Relaxed structures: P-3m1 Ta2C(01-11) on Ia-3 La2O3(110)

5 cells of Ta2C(01-11) on 1 of La2O3(110), with [5-1-4-3] along [1-1-1]; the film is strained by +3.3% and +0.9% in the plane and −1.1% along its normal. The learned potential PET-MAD placed the film on the substrate, for up to three pairs of terminations. DFT then relaxed up to 6 Å on each side of the interface, with the rest of the substrate held and the rest of the film rigid, and the same atoms of each slab alone.

The interface (25 C, 40 La, 60 O and 50 Ta atoms), relaxed in r2SCAN+rVV10:
175
Lattice="9.8162 0 0 -3.2721 9.2548 0 0 0 43.2" pbc="T T F"
La 1.867 5.608 6.71
O 5.573 0.933 6.761
O 5.866 8.563 6.807
O 4.21 5.542 6.893
La -1.835 7.83 6.918
La 4.71 3.201 6.95
O -0.43 5.976 7.001
La 7.859 1.274 7.113
O 2.182 3.456 7.114
O 6.941 3.511 7.208
O -0.828 9.176 8.426
La 4.751 7.072 8.508
O 2.235 6.875 8.591
O -0.577 2.401 8.736
La -1.573 4.601 8.731
O 7.155 6.83 8.832
La 1.604 9.248 8.782
La 1.767 2.192 9.044
O 7.274 0.117 9.078
O 4.268 2.349 9.063
O 4.337 5.976 10.644
La -1.453 7.955 10.622
O 7.106 3.474 10.654
La 8.341 1.429 10.82
O -0.543 5.659 10.764
La 1.822 6.041 10.821
O 2.224 3.686 10.893
O 0.886 0.883 10.971
La 4.739 3.617 11.029
O 0.866 8.359 10.956
O 4.167 9.246 12.501
La 7.994 4.759 12.573
O -2.488 7.166 12.59
O 4.056 2.019 12.711
La 1.636 2.314 12.801
La 4.908 6.941 12.801
O -0.784 2.609 12.891
O 2.488 6.716 13.012
La 1.822 9.123 13.03
O 5.649 4.636 13.101
La 8.367 1.025 14.577
O 2.377 3.726 14.647
O 1.041 0.953 14.737
O -0.895 5.52 14.662
La 4.722 3.207 14.805
La -1.823 7.834 14.805
O 5.503 7.937 14.948
O 0.551 8.241 14.873
O 5.993 1.169 14.962
La 1.45 5.916 15.033
O 5.76 4.558 16.508
O 8.775 2.271 16.598
La 1.45 2.446 16.58
O 2.721 7.071 16.719
La 4.908 0 16.809
La -1.636 4.627 16.809
O 3.823 2.184 16.898
La 5.095 6.809 17.037
O -2.231 6.984 17.019
O 0.784 4.697 17.109
La 5.095 3.339 18.584
O 5.993 1.014 18.744
O 1.041 1.318 18.669
O 0.551 8.085 18.655
La 8.367 1.421 18.812
La 1.822 6.048 18.812
O 5.503 8.302 18.88
O 7.439 3.735 18.955
O 4.167 5.529 18.97
La -1.823 8.23 19.041
O 0.872 4.628 20.504
La 4.754 0.142 20.567
O 4.138 2.541 20.617
La 1.676 2.334 20.749
O 7.327 6.684 20.746
La 4.889 6.946 20.795
La -1.442 4.51 21.048
O 2.444 7.223 20.965
O -0.733 2.091 21.086
O 2.395 0.052 21.24
O 5.884 0.935 22.502
O 4.331 5.477 22.609
La 1.809 5.574 22.604
O 5.567 8.32 22.619
La 4.891 3.194 22.836
O 2.321 3.315 22.812
O -0.587 5.904 22.924
La -1.92 7.929 22.901
O 7.271 3.623 23.024
La 8.123 1.241 23.216
La 1.715 8.987 24.41
La 4.668 6.941 24.511
La 2.172 1.997 24.694
O 2.188 6.63 24.745
La -1.686 4.925 24.78
O -0.613 8.719 24.824
O 0.056 0.969 24.874
O 4.446 1.933 24.915
O 6.936 6.886 24.987
O 3.921 9.108 25.091
Ta 2.018 6.43 26.739
Ta -0.051 1.071 26.813
Ta -0.611 8.387 26.802
C 4.216 6.763 27.042
C 1.53 8.622 27.007
C 2.165 1.268 27.124
C -0.406 3.154 27.097
C 6.825 4.875 27.141
Ta 4.624 4.613 27.168
Ta 3.73 8.894 27.212
Ta 4.369 1.575 27.267
Ta 7.238 2.798 27.278
Ta 6.467 6.961 27.281
Ta 1.745 3.444 27.444
Ta -0.75 5.253 27.514
Ta 1.439 8.441 29.235
Ta 2.089 1.044 29.278
Ta 4.071 6.638 29.271
C 4.286 1.358 29.442
Ta -0.5 2.895 29.376
Ta 6.703 4.797 29.383
C 3.623 8.785 29.434
C 1.697 3.216 29.513
C 6.261 6.972 29.46
C -0.915 5.089 29.553
Ta 5.827 9.118 29.638
Ta 6.493 1.677 29.665
Ta 3.914 3.556 29.668
Ta 1.306 5.442 29.685
Ta -1.355 7.299 29.678
Ta 4.159 1.189 31.63
Ta 1.542 3.04 31.63
Ta -1.076 4.891 31.63
Ta 6.123 6.742 31.63
Ta 3.505 8.593 31.63
C 6.368 1.513 31.814
C 3.75 3.364 31.814
C 1.133 5.215 31.814
C -1.485 7.066 31.814
C 5.713 8.917 31.814
Ta 8.573 1.835 32.001
Ta 5.955 3.686 32.001
Ta 3.337 5.537 32.001
Ta 0.72 7.388 32.001
Ta -1.898 9.238 32.001
Ta 6.237 1.326 33.978
Ta 3.62 3.177 33.978
Ta 1.002 5.028 33.978
Ta -1.616 6.879 33.978
Ta 5.583 8.73 33.978
C 8.433 1.647 34.16
C 5.815 3.498 34.16
C 3.198 5.349 34.16
C 0.58 7.2 34.16
C -2.038 9.051 34.16
Ta 3.428 0.114 34.272
Ta 0.81 1.965 34.272
Ta 8.008 3.816 34.272
Ta 5.391 5.667 34.272
Ta 2.773 7.518 34.272
Ta 8.371 1.56 36.255
Ta 5.753 3.41 36.255
Ta 3.135 5.261 36.255
Ta 0.518 7.112 36.255
Ta -2.1 8.963 36.255
Ta 5.484 0.247 36.507
Ta 2.867 2.098 36.507
Ta 0.249 3.949 36.507
Ta 7.448 5.8 36.507
Ta 4.83 7.651 36.507
C 0.726 1.85 36.556
C 7.925 3.701 36.556
C 5.307 5.552 36.556
C 2.689 7.403 36.556
C 0.072 9.254 36.556

The strained slab of P-3m1 Ta2C(01-11) alone (25 C and 50 Ta atoms), relaxed in r2SCAN+rVV10:
75
Lattice="9.8162 0 0 -3.2721 9.2548 0 0 0 23.04" pbc="T T F"
C 2.262 1.264 6.73
C -0.356 3.115 6.73
C 6.843 4.966 6.73
C 4.225 6.817 6.73
C 1.608 8.668 6.73
Ta 0.102 0.988 6.809
Ta 7.301 2.839 6.809
Ta 4.683 4.69 6.809
Ta 2.066 6.541 6.809
Ta -0.552 8.392 6.809
Ta 4.416 1.532 7.068
Ta 1.798 3.383 7.068
Ta -0.819 5.234 7.068
Ta 6.379 7.085 7.068
Ta 3.762 8.936 7.068
Ta 2.139 1.089 9.03
Ta -0.479 2.94 9.03
Ta 6.72 4.791 9.03
Ta 4.102 6.642 9.03
Ta 1.485 8.493 9.03
C 4.336 1.416 9.183
C 1.718 3.267 9.183
C -0.9 5.118 9.183
C 6.299 6.969 9.183
C 3.681 8.82 9.183
Ta 6.539 1.75 9.378
Ta 3.921 3.601 9.378
Ta 1.303 5.452 9.378
Ta -1.314 7.303 9.378
Ta 5.884 9.154 9.378
Ta 4.186 1.216 11.335
Ta 1.569 3.067 11.335
Ta -1.049 4.918 11.335
Ta 6.15 6.769 11.335
Ta 3.532 8.62 11.335
C 6.395 1.54 11.52
C 3.777 3.391 11.52
C 1.159 5.242 11.52
C -1.458 7.093 11.52
C 5.74 8.944 11.52
Ta 1.401 0.011 11.707
Ta 8.6 1.862 11.707
Ta 5.982 3.713 11.707
Ta 3.364 5.564 11.707
Ta 0.747 7.415 11.707
Ta 6.264 1.354 13.684
Ta 3.647 3.205 13.684
Ta 1.029 5.056 13.684
Ta -1.589 6.907 13.684
Ta 5.61 8.758 13.684
C 8.46 1.675 13.866
C 5.842 3.526 13.866
C 3.225 5.377 13.866
C 0.607 7.228 13.866
C -2.011 9.079 13.866
Ta 3.454 0.141 13.978
Ta 0.837 1.992 13.978
Ta 8.035 3.843 13.978
Ta 5.418 5.694 13.978
Ta 2.8 7.545 13.978
Ta 8.397 1.587 15.961
Ta 5.78 3.438 15.961
Ta 3.162 5.289 15.961
Ta 0.544 7.14 15.961
Ta -2.073 8.991 15.961
Ta 5.511 0.274 16.213
Ta 2.894 2.125 16.213
Ta 0.276 3.976 16.213
Ta 7.475 5.827 16.213
Ta 4.857 7.678 16.213
C 3.371 0.026 16.261
C 0.753 1.877 16.261
C 7.952 3.728 16.261
C 5.334 5.579 16.261
C 2.716 7.43 16.261
